Relaxed crystal structures

BaCu2Se2 (I4/mmm), relaxed in HSE06:
{"group": "I4/mmm", "cell": {"a": 4.062, "c": 13.205}, "sites": [["Ba", "2a", 0, 0, 0], ["Cu", "4d", 0, 0.5, 0.25], ["Se", "4e", 0, 0, 0.3634]]}

KCuSe (P4/nmm), relaxed in HSE06:
{"group": "P4/nmm", "origin": 2, "cell": {"a": 4.338, "c": 7.434}, "sites": [["Cu", "2a", 0.75, 0.25, 0], ["Se", "2c", 0.25, 0.25, 0.1885], ["K", "2c", 0.25, 0.25, 0.6655]]}

NaCuSe (F-43m), relaxed in HSE06:
{"group": "F-43m", "cell": {"a": 6.093}, "sites": [["Se", "4a", 0, 0, 0], ["Na", "4b", 0.5, 0.5, 0.5], ["Cu", "4c", 0.25, 0.25, 0.25]]}

NaCuSe (F-43m), relaxed in HSE06:
{"group": "F-43m", "cell": {"a": 6.24}, "sites": [["Se", "4a", 0, 0, 0], ["Na", "4d", 0.75, 0.75, 0.75], ["Cu", "4c", 0.25, 0.25, 0.25]]}

Na4Cu2Se3 (I4/mmm), relaxed in HSE06:
{"group": "I4/mmm", "cell": {"a": 4.541, "c": 19.357}, "sites": [["Se", "2a", 0, 0, 0], ["Se", "4e", 0, 0, 0.3154], ["Na", "8g", 0, 0.5, 0.091], ["Cu", "4d", 0, 0.5, 0.25]]}

Cu2Se (Fm-3m), relaxed in HSE06:
{"group": "Fm-3m", "cell": {"a": 5.829}, "sites": [["Se", "4a", 0, 0, 0], ["Cu", "8c", 0.25, 0.25, 0.25]]}

LiCuSe (P42/mmc), relaxed in HSE06:
{"group": "P4_2/mmc", "cell": {"a": 4.173, "c": 5.79}, "sites": [["Se", "2c", 0, 0.5, 0], ["Cu", "2e", 0, 0, 0.25], ["Li", "2f", 0.5, 0.5, 0.25]]}

NaCuSnSe2 (P4/nmm), relaxed in HSE06:
{"group": "P4/nmm", "origin": 2, "cell": {"a": 4.188, "c": 12.962}, "sites": [["Cu", "2a", 0.75, 0.25, 0], ["Se", "2c", 0.25, 0.25, 0.1147], ["Sn", "2c", 0.25, 0.25, 0.3854], ["Se", "2c", 0.25, 0.25, 0.6087], ["Na", "2c", 0.25, 0.25, 0.8313]]}

NaCuSnSe2 (P3m1), relaxed in HSE06:
{"group": "P3m1", "cell": {"a": 4.14, "c": 8.039}, "sites": [["Se", "1b", "1/3", "2/3", 0], ["Cu", "1c", "2/3", "1/3", -0.015], ["Na", "1a", 0, 0, 0.2466], ["Se", "1c", "2/3", "1/3", 0.4963], ["Sn", "1a", 0, 0, 0.6938]]}

NaCuSnSe2 (P63mc), relaxed in HSE06:
{"group": "P6_3mc", "cell": {"a": 4.174, "c": 15.638}, "sites": [["Se", "2b", "1/3", "2/3", 0], ["Cu", "2a", 0, 0, -0.0061], ["Na", "2b", "1/3", "2/3", 0.6282], ["Se", "2a", 0, 0, 0.2477], ["Sn", "2b", "1/3", "2/3", 0.3472]]}
